Relaxed surfaces of LaWO4I (Pc)

Miller indices refer to the conventional cell with roughly a = 10.3 Å, b = 6.0 Å, c = 8.1 Å, beta = 90.0°. A slab's termination, or an adsorbate's site, needn't be the most stable one. Unless it was free, the lattice is the bulk crystal's, which may come from another functional.

A (100) slab with NH3 added as an adsorbate (H3I4La4NO16W4), relaxed in r2SCAN+U with the first 8 atoms held:
32
Lattice="6.0318 0 0 0 8.0407 0 0 0 26.6719" pbc="T T F"
I 3.112 4.009 6.79
I 2.911 8.027 6.791
La 2.772 2.005 9.321
La 3.261 6.025 9.321
O 4.421 0.144 9.865
O 4.444 3.801 9.875
O 1.611 4.164 9.865
O 1.587 7.821 9.875
O 0.32 2.007 10.477
O 5.718 6.035 10.455
W 0.017 0.235 10.663
W 6.01 4.262 10.669
O 3.087 1.937 11.785
O 3.049 6.052 11.788
O 0.014 4.025 12.406
O 5.977 8.021 12.405
W 3.056 2.26 13.514
W 2.997 6.27 13.531
O 3.41 4.025 13.637
O 2.63 8.035 13.739
O 1.406 2.231 14.252
O 1.456 5.744 14.299
O 4.542 1.748 14.436
O 4.594 6.241 14.416
La 0.29 0.018 14.823
La 5.709 4.032 14.927
N 3.727 4.018 16.742
H 3.147 3.185 16.841
H 3.069 4.798 16.75
I 0.508 1.985 17.42
I 0.495 6.097 17.425
H 4.232 4.092 17.621
